Relaxed structures: P-6m2 NbN(10-12) on Fm-3m CaS(100)

2 cells of NbN(10-12) on 2 of CaS(100), with [1-210] along [001]; the film is strained by −3.0% and −3.6% in the plane and +1.5% along its normal. The learned potential PET-MAD placed the film on the substrate, for up to three pairs of terminations. DFT then relaxed up to 6 Å on each side of the interface, with the rest of the substrate held and the rest of the film rigid, and the same atoms of each slab alone.

The interface (14 Ca, 20 N, 20 Nb and 14 S atoms), relaxed in r2SCAN+rVV10:
68
Lattice="4.0193 4.0193 0 -4.0193 4.0193 0 0 0 44.8" pbc="T T F"
S -2.006 2.008 7.176
S -2.006 6.027 7.176
Ca -4.016 4.017 7.257
Ca 0.003 4.017 7.257
Ca -2.007 2.009 10.016
Ca -2.007 6.028 10.016
S -4.019 4.019 10.051
S 0 4.019 10.051
Ca 0 0 12.873
S -2.01 2.01 12.873
S 2.01 2.01 12.873
Ca 0 4.019 12.873
S 0 0 15.715
Ca -2.01 2.01 15.715
Ca 2.01 2.01 15.715
S 0 4.019 15.715
Ca 0 0 18.557
S -2.01 2.01 18.557
S 2.01 2.01 18.557
Ca 0 4.019 18.557
S 3.922 4.113 21.348
S 0.097 3.919 21.427
Ca -1.941 5.957 21.354
Ca 1.899 6.136 21.374
Ca 3.547 4.48 24.099
S -1.531 5.54 24.071
S 1.549 6.479 24.308
Ca 0.455 3.553 24.534
N 0.294 1.677 25.987
N 2.33 3.714 25.987
Nb -2.287 4.273 26.283
Nb -0.265 6.295 26.283
N -0.343 4.35 27.199
N 1.651 6.375 27.289
Nb 1.172 2.835 27.505
Nb 3.167 4.86 27.508
N -2.875 4.876 28.407
N -0.869 6.882 28.407
Nb -1.387 3.386 28.847
Nb 0.621 5.394 28.847
N 0.614 3.393 29.698
N 2.62 5.406 29.704
Nb -1.923 5.93 30.101
Nb 0.088 7.938 30.099
N -1.934 3.931 30.964
N 0.075 5.941 30.964
Nb -0.438 2.435 31.383
Nb 1.571 4.445 31.383
N 1.559 2.448 32.23
N 3.568 4.458 32.23
Nb -0.963 4.97 32.653
Nb 1.047 6.98 32.653
N -0.974 2.97 33.489
N 1.036 4.98 33.489
Nb 0.531 1.465 33.939
Nb 2.541 3.475 33.939
N -1.502 5.507 34.787
N 0.508 7.517 34.787
Nb 0.006 4 35.182
Nb 2.015 6.01 35.182
N -0.002 1.997 36.015
N 2.007 4.007 36.015
Nb -2.521 4.518 36.535
Nb -0.511 6.527 36.535
N -0.544 4.551 37.215
N 1.465 6.561 37.215
Nb 0.834 3.175 37.676
Nb 2.844 5.185 37.676

The strained slab of P-6m2 NbN(10-12) alone (20 N and 20 Nb atoms), relaxed in r2SCAN+rVV10:
40
Lattice="4.0193 4.0193 0 -4.0193 4.0193 0 0 0 25.6" pbc="T T F"
N 0.454 1.538 6.938
N 2.464 3.548 6.938
Nb -2.256 4.249 7.233
Nb -0.247 6.259 7.233
N -0.327 4.329 8.249
N 1.682 6.339 8.249
Nb 1.16 2.843 8.438
Nb 3.169 4.852 8.438
N -2.877 4.869 9.375
N -0.867 6.879 9.375
Nb -1.372 3.364 9.818
Nb 0.638 5.374 9.818
N 0.624 3.379 10.664
N 2.633 5.388 10.664
Nb -1.911 5.913 11.057
Nb 0.099 7.923 11.057
N -1.922 3.915 11.93
N 0.088 5.925 11.93
Nb -0.425 2.418 12.347
Nb 1.584 4.428 12.347
N 1.571 2.431 13.194
N 3.581 4.441 13.194
Nb -0.95 4.953 13.617
Nb 1.059 6.962 13.617
N -0.961 2.953 14.453
N 1.049 4.963 14.453
Nb 0.544 1.448 14.903
Nb 2.554 3.457 14.903
N -1.489 5.49 15.752
N 0.52 7.499 15.752
Nb 0.019 3.982 16.146
Nb 2.028 5.992 16.146
N 0.01 1.98 16.979
N 2.02 3.989 16.979
Nb -2.508 4.5 17.5
Nb -0.498 6.51 17.5
N -0.532 4.534 18.179
N 1.478 6.543 18.179
Nb 0.847 3.158 18.64
Nb 2.857 5.168 18.64

The interface (14 Ca, 20 N, 20 Nb and 14 S atoms), relaxed in r2SCAN+rVV10:
68
Lattice="4.0193 4.0193 0 -4.0193 4.0193 0 0 0 44.8" pbc="T T F"
S -2.006 2.008 6.781
S -2.006 6.027 6.781
Ca -4.016 4.017 6.863
Ca 0.003 4.017 6.863
Ca -2.007 2.009 9.621
Ca -2.007 6.028 9.621
S -4.019 4.019 9.656
S 0 4.019 9.656
Ca 0 0 12.479
S -2.01 2.01 12.479
S 2.01 2.01 12.479
Ca 0 4.019 12.479
S 0 0 15.321
Ca -2.01 2.01 15.321
Ca 2.01 2.01 15.321
S 0 4.019 15.321
Ca 0 0 18.163
S -2.01 2.01 18.163
S 2.01 2.01 18.163
Ca 0 4.019 18.163
S 0.064 3.958 20.947
S -0.018 0.02 21.006
Ca -2.029 2.031 20.975
Ca -1.936 5.957 21.017
Ca 0.241 3.783 23.649
Ca -0.141 0.145 23.839
S -2.151 2.156 23.856
S -1.774 5.798 24.01
Nb -1.786 3.804 26.017
Nb 0.221 5.811 26.017
N -1.852 1.858 26.956
N 0.154 3.871 26.96
Nb -0.389 0.396 27.24
Nb 1.612 2.413 27.183
N -2.404 4.432 28.074
N -0.406 6.43 28.075
Nb -0.912 2.931 28.556
Nb 1.095 4.938 28.556
N -0.924 0.931 29.402
N 1.094 2.932 29.372
Nb -3.455 3.462 29.792
Nb -1.446 5.471 29.792
N -1.459 3.478 30.654
N 0.548 5.485 30.654
Nb 0.042 1.974 31.085
Nb 2.051 3.984 31.085
N -3.999 4.005 31.929
N -1.989 6.015 31.929
Nb -2.498 2.505 32.353
Nb -0.489 4.514 32.353
N -0.503 2.518 33.175
N 1.507 4.528 33.175
Nb 1.004 1.012 33.633
Nb 3.013 3.022 33.633
N -3.041 3.046 34.497
N -1.031 5.056 34.497
Nb -1.548 1.554 34.867
Nb 0.461 3.563 34.867
N 0.461 1.553 35.662
N 2.47 3.563 35.662
Nb -2.039 4.058 36.268
Nb -0.029 6.067 36.268
N -2.068 2.076 36.897
N -0.058 4.086 36.897
Nb -0.642 0.649 37.398
Nb 1.368 2.659 37.398
N -2.916 4.931 38.142
N -0.906 6.94 38.142

The strained slab of P-6m2 NbN(10-12) alone (20 N and 20 Nb atoms), relaxed in r2SCAN+rVV10:
40
Lattice="4.0193 4.0193 0 -4.0193 4.0193 0 0 0 25.6" pbc="T T F"
Nb -1.776 3.795 6.748
Nb 0.234 5.804 6.748
N -1.806 1.816 7.62
N 0.203 3.825 7.62
Nb -0.333 0.342 7.879
Nb 1.677 2.352 7.878
N -2.347 4.366 8.752
N -0.338 6.376 8.752
Nb -0.851 2.87 9.234
Nb 1.159 4.879 9.234
N -0.86 0.869 10.069
N 1.15 2.879 10.069
Nb -3.397 3.406 10.472
Nb -1.387 5.416 10.472
N -1.403 3.422 11.336
N 0.607 5.431 11.336
Nb 0.101 1.918 11.767
Nb 2.111 3.927 11.767
N -3.939 3.948 12.611
N -1.929 5.958 12.611
Nb -2.438 2.447 13.034
Nb -0.428 4.457 13.034
N -0.443 2.461 13.857
N 1.567 4.471 13.857
Nb -2.955 4.974 14.315
Nb -0.946 6.983 14.315
N -2.98 2.989 15.179
N -0.971 4.999 15.179
Nb -1.488 1.496 15.548
Nb 0.522 3.506 15.548
N 0.521 1.496 16.344
N 2.531 3.505 16.344
Nb -1.979 4 16.95
Nb 0.031 6.01 16.95
N -2.008 2.019 17.578
N 0.002 4.028 17.578
Nb -0.582 0.592 18.079
Nb 1.428 2.602 18.079
N -2.855 4.873 18.823
N -0.846 6.883 18.823
